Relaxed structures: Pnma Ni3B(011) on C2/m AlNbO4(110)

2 cells of Ni3B(011) on 2 of AlNbO4(110), with [01-1] along [1-12]; the film is strained by +0.5% and −3.2% in the plane and +1.6% along its normal. The learned potential PET-MAD placed the film on the substrate, for up to three pairs of terminations. DFT then relaxed up to 6 Å on each side of the interface, with the rest of the substrate held and the rest of the film rigid, and the same atoms of each slab alone.

The interface (24 Al, 32 B, 24 Nb, 96 Ni and 96 O atoms), relaxed in r2SCAN+rVV10:
272
Lattice="-4.4462 6.1866 0 -8.2298 -6.1866 0 0 0 50.4" pbc="T T F"
O -10.573 -0.026 7.113
O -4.235 -0.026 7.113
O -8.838 2.087 7.468
O -2.5 2.087 7.468
O -8.675 -1.704 7.585
O -2.337 -1.704 7.585
Al -8.878 0.165 7.757
Al -2.54 0.165 7.757
O -7.07 0.463 7.871
O -0.732 0.463 7.871
Nb -8.951 -3.448 8.035
Nb -7.06 2.739 8.035
O -7.184 -4.009 8.484
O -5.292 2.178 8.484
Nb -11.686 -0.088 8.566
Nb -5.348 -0.088 8.566
O -5.53 -1.879 8.821
O -3.638 4.307 8.821
Al -5.476 -3.663 9.057
Al -3.585 2.523 9.057
O -9.678 0.585 9.354
O -3.34 0.585 9.354
O -9.759 -3.369 9.683
O -7.867 2.817 9.683
O -11.825 0.338 10.615
O -5.487 0.338 10.615
O -5.599 -3.661 10.961
O -3.707 2.526 10.961
Al -9.973 0.57 11.212
Al -3.635 0.57 11.212
O -9.787 -1.235 11.466
O -3.448 -1.235 11.466
Nb -9.929 -3.009 11.602
Nb -8.037 3.178 11.602
O -8.211 0.881 11.744
O -1.873 0.881 11.744
O -8.25 -3.587 12.123
O -6.358 2.6 12.123
Nb -8.409 -5.885 12.293
Nb -6.518 0.302 12.293
O -6.652 -1.481 12.421
O -4.761 4.705 12.421
Al -6.505 -3.295 12.639
Al -4.613 2.892 12.639
O -10.84 0.944 12.86
O -4.502 0.944 12.86
O -4.657 -3.073 13.194
O -2.765 3.113 13.194
O -8.463 -5.494 14.213
O -6.572 0.693 14.213
O -6.726 -3.325 14.548
O -4.834 2.862 14.548
Al -11.061 0.914 14.768
Al -4.723 0.914 14.768
O -10.914 -0.9 14.987
O -4.576 -0.9 14.987
Nb -4.711 -2.683 15.115
Nb -2.819 3.504 15.115
O -9.316 1.206 15.284
O -2.978 1.206 15.284
O -9.362 -3.247 15.694
O -7.47 2.94 15.694
Nb -7.63 0.642 15.863
Nb -1.292 0.642 15.863
O -7.765 -1.141 15.991
O -5.873 5.046 15.991
Al -7.617 -2.955 16.209
Al -5.725 3.232 16.209
O -7.506 -4.903 16.43
O -5.614 1.284 16.43
O -5.769 -2.733 16.764
O -3.877 3.453 16.764
O -7.684 1.033 17.783
O -1.346 1.033 17.783
O -7.838 -2.984 18.118
O -5.947 3.202 18.118
Al -7.727 -4.932 18.338
Al -5.835 1.254 18.338
O -12.026 -0.559 18.557
O -5.688 -0.559 18.557
Nb -5.823 -2.343 18.685
Nb -3.931 3.844 18.685
O -10.429 1.546 18.854
O -4.091 1.546 18.854
O -10.474 -2.907 19.264
O -4.136 -2.907 19.264
Nb -8.742 0.982 19.433
Nb -2.404 0.982 19.433
O -8.877 -0.801 19.561
O -2.539 -0.801 19.561
Al -8.729 -2.615 19.78
Al -6.838 3.572 19.78
O -8.618 -4.563 20
O -6.727 1.624 20
O -6.881 -2.393 20.334
O -4.989 3.794 20.334
O -8.796 1.373 21.354
O -2.458 1.373 21.354
O -8.951 -2.644 21.688
O -7.059 3.542 21.688
Al -8.84 -4.592 21.908
Al -6.948 1.595 21.908
O -6.8 -0.219 22.127
O -0.462 -0.219 22.127
Nb -6.935 -2.003 22.255
Nb -5.043 4.184 22.255
O -7.101 -4.298 22.427
O -5.208 1.896 22.405
O -5.24 -2.574 22.804
O -3.35 3.627 22.815
Nb -9.862 1.332 23.005
Nb -3.537 1.329 23.018
O -9.98 -0.453 23.123
O -3.646 -0.461 23.112
Al -9.822 -2.266 23.311
Al -3.496 -2.265 23.304
O -7.817 1.96 23.572
O -1.504 1.958 23.573
O -7.963 -2.046 23.931
O -6.083 4.121 23.93
O -9.918 1.741 24.917
O -3.677 1.719 24.908
O -10.054 -2.297 25.177
O -3.749 -2.287 25.182
Al -8.054 1.924 25.434
Al -1.734 1.934 25.445
O -7.895 0.136 25.694
O -1.61 0.147 25.682
Nb -6.206 4.561 25.84
Nb -8.095 -1.64 25.881
O -8.238 -3.917 26.091
O -6.367 2.287 26.194
O -6.391 -2.236 26.504
O -11.128 -0.124 26.478
O -4.516 4.031 26.501
Nb -6.511 -4.454 26.629
Al -10.957 -1.992 26.701
Al -4.631 -1.9 26.728
Nb -4.559 1.679 26.749
O -4.82 -0.101 26.79
O -2.676 2.37 27.028
O -8.986 2.375 27.091
O -2.933 -1.654 27.424
O -9.225 -1.584 27.471
Ni -6.579 2.716 28.136
Ni -10.607 -0.216 28.316
Ni -8.991 1.66 28.905
Ni -4.8 4.625 29.071
Ni -8.443 -0.952 29.206
Ni -4.326 2.24 29.25
Ni -7.007 -4.398 29.301
Ni -2.793 -1.375 29.291
B -11.867 -0.103 29.746
B -6.611 -1.014 29.825
Ni -6.637 0.955 29.775
B -7.7 2.932 29.763
Ni -10.803 -2.132 29.934
B -2.513 2.08 29.929
Ni -5.105 -2.415 29.961
Ni -1.012 0.662 29.976
Ni -10.067 0.152 30.632
Ni -3.303 0.471 30.637
Ni -7.358 -2.591 30.687
Ni -5.982 3.18 30.656
B -5.828 -4.028 30.916
B -1.712 -0.963 30.915
B -9.143 -1.726 30.969
B -5.066 1.344 30.962
Ni -9.545 -3.632 31.348
Ni -5.469 -0.557 31.325
Ni -8.34 1.983 31.319
Ni -4.225 5.103 31.37
Ni -7.863 -0.359 31.623
Ni -7.5 -4.869 31.703
Ni -3.4 -1.775 31.672
Ni -3.758 2.692 31.704
Ni -1.672 0.286 32.544
Ni -5.773 -2.823 32.561
Ni -10.278 -1.416 32.582
Ni -6.163 1.661 32.597
Ni -4.06 0.52 32.949
Ni -9.812 0.961 32.929
Ni -5.711 4.054 32.925
Ni -8.163 -2.548 32.952
B -8.666 -4.477 33.28
B -4.546 -1.402 33.268
B -7.858 0.87 33.27
B -3.756 3.986 33.283
Ni -6.365 -0.633 33.603
Ni -12.155 -0.214 33.621
Ni -2.241 2.472 33.622
Ni -8.035 2.87 33.607
Ni -6.982 -4.171 34.314
Ni -2.867 -1.077 34.314
Ni -8.652 -0.662 34.313
Ni -4.537 2.431 34.313
B -7.146 -2.178 34.643
B -3.031 0.915 34.643
B -10.466 0.096 34.653
B -6.351 3.189 34.653
Ni -5.203 -2.252 35.009
Ni -10.964 -1.815 35.007
Ni -1.088 0.841 35.009
Ni -6.849 1.278 35.007
Ni -8.841 -2.94 35.359
Ni -4.726 0.153 35.359
Ni -9.255 1.524 35.368
Ni -5.141 4.617 35.368
Ni -7.109 -0.925 36.23
Ni -11.637 0.444 36.238
Ni -2.994 2.168 36.23
Ni -7.522 3.538 36.238
Ni -6.714 -3.336 36.588
Ni -9.513 -0.678 36.592
Ni -2.599 -0.242 36.588
Ni -5.398 2.415 36.592
B -10.014 -2.59 36.943
B -5.899 0.503 36.943
B -4.771 -3.41 36.956
B -0.656 -0.317 36.956
Ni -9.051 -4.512 37.283
Ni -4.936 -1.418 37.283
Ni -7.713 1.259 37.285
Ni -3.599 4.353 37.285
Ni -8.328 -2.279 37.975
Ni -4.213 0.814 37.975
Ni -10.005 1.224 37.977
Ni -5.89 4.317 37.977
B -7.362 -4.195 38.312
B -3.247 -1.102 38.312
B -8.502 -0.283 38.326
B -4.387 2.81 38.326
Ni -12.312 0.068 38.646
Ni -8.197 3.162 38.646
Ni -6.555 -0.369 38.685
Ni -2.44 2.724 38.685
Ni -6.147 -2.773 39.049
Ni -10.208 -1.054 38.986
Ni -2.033 0.32 39.049
Ni -6.093 2.039 38.986
Ni -8.523 -3.848 39.871
Ni -4.408 -0.754 39.871
Ni -8.49 0.977 39.91
Ni -4.375 4.07 39.91
Ni -8.088 -1.436 40.233
Ni -3.973 1.657 40.233
Ni -10.9 1.159 40.263
Ni -6.785 4.253 40.263
B -11.316 -0.737 40.617
B -7.201 2.356 40.617
B -6.125 -1.509 40.665
B -2.01 1.585 40.665
Ni -4.543 -2.967 40.931
Ni -10.321 -2.538 40.904
Ni -0.428 0.126 40.931
Ni -6.206 0.555 40.904
Ni -6.832 -3.131 41.639
Ni -2.717 -0.038 41.639
Ni -9.72 -0.315 41.816
B -9.782 1.655 41.763
Ni -5.605 2.779 41.816
B -5.667 4.749 41.763
B -8.638 -2.274 41.99
B -4.523 0.819 41.99
Ni -9.112 -4.186 42.26
Ni -4.997 -1.093 42.26
Ni -7.931 1.486 42.287
Ni -3.816 4.58 42.287
Ni -7.372 -0.865 42.472
Ni -3.257 2.229 42.472
Ni -9.974 -2.209 43.342
Ni -5.859 0.884 43.342

The strained slab of Pnma Ni3B(011) alone (32 B and 96 Ni atoms), relaxed in r2SCAN+rVV10:
128
Lattice="-4.4462 6.1866 0 -8.2298 -6.1866 0 0 0 28.8" pbc="T T F"
Ni -10.509 -0.297 6.848
Ni -6.398 2.795 6.851
Ni -9.008 1.448 7.721
Ni -4.894 4.541 7.721
Ni -6.939 -4.502 7.928
Ni -2.826 -1.406 7.929
Ni -8.45 -0.893 7.908
Ni -4.335 2.2 7.908
B -11.852 -0.232 8.196
B -7.739 2.865 8.2
Ni -10.758 -2.182 8.38
B -6.591 -1.061 8.417
Ni -6.643 0.912 8.383
B -2.474 2.032 8.41
Ni -5.095 -2.475 8.549
Ni -0.978 0.618 8.546
Ni -7.375 -2.628 9.261
Ni -10.161 0.044 9.289
Ni -3.257 0.469 9.264
Ni -6.045 3.138 9.29
B -5.802 -4.094 9.515
B -1.687 -0.999 9.515
B -9.162 -1.762 9.58
B -5.045 1.333 9.58
Ni -9.575 -3.671 9.911
Ni -5.457 -0.575 9.912
Ni -8.287 2.015 9.955
Ni -4.171 5.109 9.954
Ni -7.519 -4.86 10.322
Ni -3.404 -1.766 10.321
Ni -7.872 -0.381 10.285
Ni -3.758 2.715 10.286
Ni -5.767 -2.832 11.144
Ni -1.652 0.26 11.145
Ni -10.269 -1.454 11.213
Ni -6.154 1.639 11.213
Ni -8.164 -2.583 11.543
Ni -4.048 0.511 11.543
Ni -9.804 0.954 11.523
Ni -5.688 4.048 11.522
B -8.667 -4.498 11.894
B -4.552 -1.404 11.893
B -7.861 0.87 11.89
B -3.746 3.964 11.89
Ni -6.36 -0.65 12.207
Ni -12.147 -0.231 12.225
Ni -2.245 2.444 12.207
Ni -8.032 2.863 12.225
Ni -6.978 -4.188 12.916
Ni -2.863 -1.095 12.916
Ni -8.648 -0.68 12.915
Ni -4.534 2.414 12.915
B -7.142 -2.196 13.246
B -3.027 0.897 13.246
B -10.462 0.078 13.255
B -6.347 3.171 13.255
Ni -5.199 -2.27 13.612
Ni -10.96 -1.833 13.609
Ni -1.084 0.823 13.612
Ni -6.845 1.26 13.609
Ni -8.838 -2.958 13.962
Ni -4.723 0.136 13.962
Ni -9.252 1.506 13.971
Ni -5.137 4.599 13.971
Ni -7.105 -0.943 14.832
Ni -11.633 0.427 14.84
Ni -2.99 2.15 14.832
Ni -7.518 3.52 14.84
Ni -6.71 -3.353 15.191
Ni -9.509 -0.696 15.195
Ni -2.595 -0.26 15.191
Ni -5.394 2.397 15.195
B -10.01 -2.608 15.545
B -5.895 0.486 15.545
B -4.767 -3.428 15.559
B -0.652 -0.335 15.559
Ni -9.047 -4.53 15.885
Ni -4.932 -1.436 15.885
Ni -7.71 1.242 15.888
Ni -3.595 4.335 15.888
Ni -8.324 -2.297 16.577
Ni -4.209 0.797 16.577
Ni -10.001 1.206 16.579
Ni -5.886 4.299 16.579
B -7.358 -4.213 16.914
B -3.243 -1.12 16.914
B -8.498 -0.301 16.928
B -4.383 2.792 16.928
Ni -12.308 0.05 17.248
Ni -8.193 3.144 17.248
Ni -6.552 -0.387 17.287
Ni -2.437 2.706 17.287
Ni -10.204 -1.072 17.589
Ni -6.089 2.021 17.589
Ni -6.144 -2.791 17.651
Ni -2.029 0.302 17.651
Ni -8.519 -3.865 18.473
Ni -4.404 -0.772 18.473
Ni -8.487 0.959 18.512
Ni -4.372 4.052 18.512
Ni -8.084 -1.454 18.836
Ni -3.969 1.639 18.836
Ni -10.896 1.142 18.865
Ni -6.782 4.235 18.865
B -11.312 -0.755 19.219
B -7.197 2.338 19.219
B -6.121 -1.527 19.268
B -2.006 1.567 19.268
Ni -4.539 -2.985 19.534
Ni -10.317 -2.556 19.506
Ni -0.424 0.109 19.534
Ni -6.202 0.537 19.506
Ni -6.829 -3.149 20.241
Ni -2.714 -0.056 20.241
Ni -9.716 -0.332 20.418
B -9.778 1.638 20.365
Ni -5.601 2.761 20.418
B -5.664 4.731 20.365
B -8.634 -2.292 20.592
B -4.519 0.801 20.592
Ni -9.108 -4.204 20.862
Ni -4.994 -1.111 20.862
Ni -7.927 1.468 20.89
Ni -3.812 4.562 20.89
Ni -7.368 -0.882 21.074
Ni -3.253 2.211 21.074
Ni -9.97 -2.227 21.945
Ni -5.855 0.867 21.945
